Relaxed structures from a DFT study of gaseous MoSCl2; name: dichlorosulfidomolybdenum

They can include metastable forms and fragments. An ion may have rearranged or come apart. Learned potentials proposed many of the starting structures.

The neutral form of MoSCl2 (2 Cl, 1 Mo and 1 S atoms, triplet), relaxed in ωB97X-D3(BJ):
4
pbc="F F F"
Mo -0.006 0.01 -0.023
S -0.427 0.967 -1.798
Cl -1.613 -0.107 1.55
Cl 2.046 -0.869 0.271

The cation of MoSCl2 (2 Cl, 1 Mo and 1 S atoms, charge +1, doublet), relaxed in ωB97X-D3(BJ):
4
pbc="F F F"
Mo -0.128 -0.37 -0.144
S -0.334 1.013 -1.605
Cl -1.51 0.047 1.469
Cl 1.971 -0.689 0.28

The anion of MoSCl2 (2 Cl, 1 Mo and 1 S atoms, charge -1, quartet), relaxed in ωB97X-D3(BJ):
4
pbc="F F F"
Mo 0 -0.003 0.003
S -0.449 1.006 -1.84
Cl -1.697 -0.095 1.611
Cl 2.146 -0.908 0.226
